Relaxed structures from a DFT study of a free-standing (001) film of 6 cation layers cut from monoclinic (P21/c) HfO2; with 2 × (O replaced by NH) on each face per 26 Å² cell

They can include metastable forms, forms that only their symmetry keeps from distorting, and reference structures, such as a clean host or a free molecule. Many lattices were held, and may come from another functional. Learned potentials proposed many of the starting structures, and made any amorphous part.

A film (4 H, 12 Hf, 4 N and 20 O atoms), relaxed in r2SCAN+rVV10:
40
Lattice="5.0868 0 0 0 5.1829 0 0 0 30.7" pbc="T T F"
H 1.553 3.635 6.98
H 0.596 4.897 7.354
O 4.198 1.374 7.727
N 1.218 4.194 7.769
Hf 2.923 0.246 8.732
Hf 5.073 2.675 9.07
O 1.631 1.541 9.394
N 3.596 3.886 9.849
O 4.04 1.27 10.325
O 0.882 3.542 10.811
Hf 2.52 2.413 11.239
Hf 4.721 4.929 11.613
O 1.294 0.931 11.969
O 3.159 3.858 12.608
O 3.627 1.332 12.876
O 0.412 4.231 13.468
Hf 2.067 0.227 13.823
Hf 4.278 2.805 14.258
O 0.863 1.661 14.594
O 2.72 3.922 15.215
O 3.198 1.263 15.483
O 5.055 3.524 16.104
Hf 1.64 2.38 16.44
Hf 3.85 4.959 16.875
O 0.419 0.955 17.23
O 2.29 3.854 17.821
O 2.758 1.327 18.09
O 4.624 4.254 18.729
Hf 1.196 0.257 19.085
Hf 3.398 2.773 19.459
O 5.035 1.643 19.887
O 1.877 3.915 20.373
N 2.322 1.299 20.849
O 4.286 3.645 21.304
Hf 0.844 2.511 21.628
Hf 2.994 4.94 21.966
N 4.7 0.992 22.929
O 1.719 3.812 22.971
H 0.236 0.287 23.342
H 4.367 1.549 23.72

A film (4 H, 12 Hf, 4 N and 20 O atoms), relaxed in r2SCAN+rVV10:
40
Lattice="5.0868 0 0 0 5.1829 0 0 0 31.1" pbc="T T F"
H 3.83 1.637 7.007
H 4.926 0.629 7.678
N 4.141 1.253 7.897
O 1.159 4.17 8.407
Hf 2.695 0.088 9.123
Hf 0.064 2.814 9.477
O 1.607 1.547 9.789
N 3.568 3.878 10.261
O 4.039 1.261 10.637
O 0.886 3.557 11.218
Hf 2.554 2.388 11.605
Hf 4.698 4.968 11.985
O 1.299 0.928 12.339
O 3.155 3.857 12.986
O 3.636 1.334 13.233
O 0.395 4.259 13.855
Hf 2.059 0.229 14.194
Hf 4.276 2.819 14.631
O 0.866 1.68 14.959
O 2.715 3.931 15.591
O 3.197 1.271 15.848
O 5.049 3.528 16.48
Hf 1.639 2.389 16.81
Hf 3.847 4.968 17.248
O 0.419 0.96 17.598
O 2.287 3.863 18.195
O 2.757 1.337 18.461
O 4.619 4.267 19.104
Hf 1.194 0.265 19.457
Hf 3.395 2.783 19.832
O 5.034 1.654 20.258
O 1.874 3.925 20.746
N 2.32 1.309 21.222
O 4.283 3.653 21.679
Hf 0.842 2.52 22.002
Hf 2.991 4.949 22.34
N 4.697 1.001 23.303
O 1.717 3.821 23.344
H 0.233 0.297 23.717
H 4.364 1.559 24.093

A film (4 H, 12 Hf, 4 N and 20 O atoms), relaxed in r2SCAN+rVV10:
40
Lattice="5.0868 0 0 0 5.1829 0 0 0 31.4" pbc="T T F"
H 3.835 1.626 6.989
H 4.931 0.617 7.661
N 4.145 1.241 7.88
O 1.162 4.158 8.391
Hf 2.7 0.076 9.105
Hf 0.068 2.801 9.46
O 1.613 1.536 9.769
N 3.571 3.865 10.244
O 4.044 1.247 10.619
O 0.886 3.539 11.205
Hf 2.559 2.374 11.587
Hf 4.702 4.955 11.969
O 1.306 0.909 12.317
O 3.158 3.843 12.971
O 3.642 1.322 13.212
O 0.394 4.254 13.843
Hf 2.065 0.215 14.174
Hf 4.279 2.806 14.613
O 0.877 1.676 14.93
O 2.717 3.92 15.579
O 3.204 1.257 15.821
O 5.045 3.501 16.469
Hf 1.642 2.371 16.787
Hf 3.857 4.962 17.226
O 0.44 0.923 17.556
O 2.28 3.855 18.187
O 2.764 1.334 18.429
O 4.615 4.268 19.082
Hf 1.22 0.222 19.431
Hf 3.363 2.803 19.813
O 5.035 1.638 20.195
O 1.878 3.93 20.781
N 2.35 1.312 21.155
O 4.309 3.642 21.63
Hf 0.767 2.376 21.94
Hf 3.221 5.102 22.294
O 4.759 1.019 23.009
N 1.776 3.936 23.52
H 0.99 4.561 23.738
H 2.085 3.553 24.411
